Relaxed structures: P42/mnm TaO2(101) on P63/mmc Mg(0001)

4 cells of TaO2(101) on 13 of Mg(0001), with [12-1] along [7-5-20]; the film is strained by −0.8% and −0.9% in the plane and +1.0% along its normal. The learned potential PET-MAD placed the film on the substrate, for up to three pairs of terminations. DFT then relaxed up to 6 Å on each side of the interface, with the rest of the substrate held and the rest of the film rigid, and the same atoms of each slab alone.

The interface (65 Mg, 80 O and 40 Ta atoms), relaxed in r2SCAN+rVV10:
185
Lattice="-3.1418 10.8834 0 -7.8544 -8.1625 0 0 0 38.4" pbc="T T F"
Mg -7.854 -4.534 7.336
Mg -4.713 -4.534 7.336
Mg -9.425 -1.814 7.336
Mg -6.283 -1.814 7.336
Mg -3.142 -1.814 7.336
Mg -7.854 0.907 7.336
Mg -4.713 0.907 7.336
Mg -1.571 0.907 7.336
Mg -9.425 3.628 7.336
Mg -6.283 3.628 7.336
Mg -3.142 3.628 7.336
Mg -4.713 6.349 7.336
Mg -3.142 9.07 7.336
Mg -7.853 -6.35 9.952
Mg -6.282 -3.629 9.952
Mg -7.853 -0.908 9.952
Mg -4.711 -0.908 9.952
Mg -1.57 -0.908 9.952
Mg -9.424 1.813 9.952
Mg -6.282 1.813 9.952
Mg -3.14 1.813 9.952
Mg -7.853 4.534 9.952
Mg -4.711 4.534 9.952
Mg -1.57 4.534 9.952
Mg -6.282 7.254 9.952
Mg -3.14 7.254 9.952
Mg -7.854 -4.535 12.549
Mg -4.713 -4.535 12.549
Mg -9.425 -1.814 12.549
Mg -6.284 -1.814 12.549
Mg -3.142 -1.814 12.549
Mg -7.854 0.907 12.549
Mg -4.713 0.907 12.549
Mg -1.571 0.907 12.549
Mg -9.425 3.628 12.549
Mg -6.284 3.628 12.549
Mg -3.142 3.628 12.549
Mg -4.713 6.349 12.549
Mg -3.142 9.069 12.549
Mg -4.735 -0.998 14.992
Mg -6.28 1.891 15.022
Mg -3.063 1.889 15.039
Mg -7.839 -0.867 15.135
Mg -1.648 -0.925 15.142
Mg -9.437 1.845 15.077
Mg -3.151 7.263 15.085
Mg -7.873 -6.376 15.221
Mg -6.346 -3.698 15.161
Mg -7.867 4.497 15.221
Mg -1.596 4.572 15.168
Mg -6.345 7.189 15.173
Mg -4.704 4.5 15.266
Mg -4.63 0.817 17.192
Mg -3.063 9.069 17.545
Mg -6.36 -1.848 17.607
Mg -7.603 1.104 17.588
Mg -4.7 6.498 17.649
Mg -9.368 -1.566 17.744
Mg -8.09 -4.5 17.758
Mg -3.331 -1.909 17.801
Mg -1.757 0.701 17.754
Mg -4.82 -4.53 17.88
Mg -9.578 3.578 17.928
Mg -6.224 3.832 18.045
Mg -3.145 3.513 18.446
O -7 1.01 19.604
O -9.06 -0.992 19.746
O -5.006 3.163 19.667
O -3.28 -2.236 19.825
O -1.452 -0.023 19.762
O -7.011 -6.529 19.857
O -5.237 -4.393 19.891
Ta -5.148 1.221 19.924
O -2.863 4.951 19.944
Ta -9.001 0.867 20.129
Ta -4.47 8.949 20.112
Ta -1.032 1.887 20.204
Ta -8.818 -2.951 20.255
Ta -8.234 4.607 20.31
Ta -5.162 -2.432 20.388
Ta -4.809 5.17 20.398
O -4.786 -0.343 21.038
O -3.037 1.871 21.05
O -7.018 -2.279 21.13
O -4.326 7.161 21.061
O -8.222 2.773 21.163
O -2.752 9.375 21.223
O -8.647 -4.608 21.351
O -6.521 5.121 21.368
O -8.089 0.271 21.932
O -4.439 -3.239 22.179
O -9.591 -2.037 22.212
O -2.147 -1.303 22.216
O -0.545 1.04 22.226
O -4.028 4.297 22.24
O -6.011 -5.539 22.285
O -5.668 1.972 22.267
Ta -4.057 -1.301 22.656
Ta -3.83 2.401 22.653
Ta -3.617 6.207 22.67
Ta -7.566 1.955 22.883
Ta -7.738 -5.293 23.002
Ta -7.704 -1.402 22.99
Ta -3.457 10.141 22.982
Ta -7.277 5.913 23.092
O -7.603 -3.342 23.59
O -3.584 0.636 23.627
O -7.186 3.942 23.601
O -5.735 -1.051 23.661
O -9.324 2.244 23.701
O -2.118 2.98 23.688
O -5.373 6.424 23.668
O -3.236 8.146 23.668
O -3.431 -1.958 24.686
O -8.698 -0.968 24.738
O -4.618 3.122 24.687
O -3.047 5.511 24.713
O -5.131 -4.411 24.796
O -1.2 -0.362 24.826
O -7.516 -6.102 24.878
O -6.879 1.444 24.873
Ta -6.977 -4.216 25.364
Ta -6.782 -0.474 25.363
Ta -3.05 -0.134 25.364
Ta -10.316 2.927 25.363
Ta -6.585 3.267 25.364
Ta -2.854 3.607 25.363
Ta -6.389 7.009 25.363
Ta -2.658 7.348 25.364
O -8.879 -3.997 26.135
O -6.49 -2.366 26.135
O -4.952 0.084 26.135
O -10.024 1.035 26.135
O -2.563 1.715 26.135
O -8.486 3.485 26.135
O -6.097 5.116 26.135
O -4.559 7.566 26.135
O -7.845 -7.267 27.139
O -6.261 -4.863 27.134
O -3.918 -3.186 27.139
O -2.334 -0.782 27.134
O -7.453 0.215 27.139
O -5.869 2.619 27.134
O -3.526 4.297 27.139
O -1.941 6.701 27.134
Ta -5.674 -3.012 28.006
Ta -9.209 0.389 28.006
Ta -5.623 0.875 28.005
Ta -1.747 1.069 28.006
Ta -9.158 4.276 28.005
Ta -5.281 4.47 28.006
Ta -1.696 4.956 28.005
Ta -5.231 8.357 28.005
O -7.596 -2.915 28.499
O -5.452 -1.046 28.498
O -3.669 1.166 28.499
O -8.987 2.355 28.498
O -1.525 3.035 28.498
O -7.203 4.567 28.499
O -5.06 6.436 28.498
O -3.276 8.648 28.499
O -6.872 -6.088 29.853
O -5.124 -3.838 29.865
O -2.945 -2.007 29.853
O -8.658 -0.437 29.865
O -1.196 0.243 29.865
O -6.479 1.394 29.853
O -4.731 3.644 29.865
O -2.552 5.475 29.853
Ta -8.415 -2.424 30.269
Ta -4.94 -1.838 30.273
Ta -8.474 1.563 30.273
Ta -4.488 1.657 30.269
Ta -1.012 2.243 30.273
Ta -8.022 5.058 30.269
Ta -4.547 5.644 30.273
Ta -4.095 9.139 30.269
O -8.394 -4.105 31.07
O -6.619 -1.882 31.071
O -4.467 -0.024 31.07
O -10.153 1.519 31.071
O -2.691 2.2 31.071
O -8.001 3.377 31.07
O -6.226 5.601 31.071
O -4.074 7.459 31.07

The strained slab of P42/mnm TaO2(101) alone (80 O and 40 Ta atoms), relaxed in r2SCAN+rVV10:
120
Lattice="-3.1418 10.8834 0 -7.8544 -8.1625 0 0 0 25.6" pbc="T T F"
O -7.584 -6.392 6.978
O -3.657 -2.31 6.977
O -7.193 1.091 6.978
O -3.266 5.172 6.978
O -5.736 -4.162 7.594
O -9.271 -0.761 7.595
O -1.81 -0.08 7.595
O -5.344 3.32 7.595
Ta -6.114 -5.907 8.09
Ta -2.187 -1.826 8.09
Ta -5.723 1.575 8.089
Ta -1.796 5.656 8.09
Ta -5.183 -2.289 8.217
Ta -8.719 1.112 8.217
Ta -1.255 1.792 8.217
Ta -4.792 5.193 8.218
O -8.936 -4.306 8.595
O -5.009 -0.225 8.595
O -8.544 3.176 8.595
O -4.617 7.257 8.595
O -7.091 -2.045 8.767
O -3.164 2.036 8.767
O -6.699 5.436 8.767
O -2.773 9.518 8.766
O -4.62 -3.144 9.941
O -8.156 0.257 9.942
O -0.693 0.937 9.942
O -4.228 4.339 9.943
O -6.042 -5.462 10.033
O -9.577 -2.062 10.032
O -2.115 -1.381 10.032
O -5.65 2.02 10.032
Ta -8 -5.279 10.294
Ta -4.073 -1.198 10.294
Ta -7.608 2.203 10.294
Ta -3.681 6.285 10.294
Ta -7.7 -1.545 10.584
Ta -3.773 2.536 10.583
Ta -7.307 5.938 10.585
Ta -3.38 10.019 10.583
O -5.842 -0.954 11.229
O -9.377 2.451 11.228
O -1.915 3.128 11.228
O -5.449 6.534 11.227
O -7.529 -3.398 11.282
O -3.602 0.683 11.282
O -7.136 4.083 11.281
O -3.208 8.165 11.281
O -7.41 -6.036 12.325
O -3.483 -1.955 12.325
O -7.018 1.446 12.325
O -3.091 5.527 12.325
O -5.1 -4.346 12.442
O -8.634 -0.948 12.443
O -1.173 -0.265 12.441
O -4.707 3.134 12.443
Ta -6.965 -4.226 12.979
Ta -6.77 -0.484 12.978
Ta -3.038 -0.145 12.979
Ta -10.304 2.917 12.978
Ta -6.573 3.256 12.979
Ta -2.842 3.597 12.978
Ta -6.377 6.998 12.978
Ta -2.645 7.337 12.979
O -8.867 -4.008 13.75
O -4.94 0.073 13.75
O -8.474 3.474 13.75
O -4.547 7.556 13.75
O -6.478 -2.377 13.75
O -10.012 1.024 13.75
O -2.551 1.704 13.75
O -6.085 5.105 13.75
O -6.249 -4.874 14.749
O -9.784 -1.473 14.749
O -2.322 -0.793 14.749
O -5.856 2.608 14.749
O -7.833 -7.278 14.754
O -3.906 -3.197 14.754
O -7.441 0.204 14.754
O -3.514 4.286 14.754
Ta -5.662 -3.023 15.621
Ta -9.197 0.378 15.621
Ta -5.611 0.864 15.62
Ta -1.735 1.058 15.621
Ta -9.146 4.265 15.62
Ta -5.269 4.459 15.621
Ta -1.684 4.945 15.62
Ta -5.219 8.346 15.62
O -7.584 -2.926 16.114
O -5.441 -1.057 16.113
O -3.657 1.155 16.114
O -8.975 2.344 16.113
O -1.513 3.024 16.113
O -7.191 4.556 16.114
O -5.048 6.425 16.113
O -3.264 8.637 16.114
O -6.86 -6.099 17.468
O -5.112 -3.849 17.48
O -2.933 -2.018 17.468
O -8.646 -0.448 17.48
O -1.184 0.233 17.48
O -6.467 1.384 17.468
O -4.719 3.633 17.48
O -2.54 5.465 17.468
Ta -8.403 -2.435 17.884
Ta -4.928 -1.849 17.888
Ta -8.462 1.552 17.888
Ta -4.476 1.646 17.884
Ta -1 2.232 17.888
Ta -8.01 5.047 17.884
Ta -4.535 5.633 17.888
Ta -4.083 9.129 17.884
O -8.382 -4.116 18.685
O -6.607 -1.892 18.686
O -4.455 -0.034 18.685
O -10.141 1.509 18.686
O -2.679 2.189 18.686
O -7.989 3.367 18.685
O -6.214 5.59 18.686
O -4.062 7.448 18.685
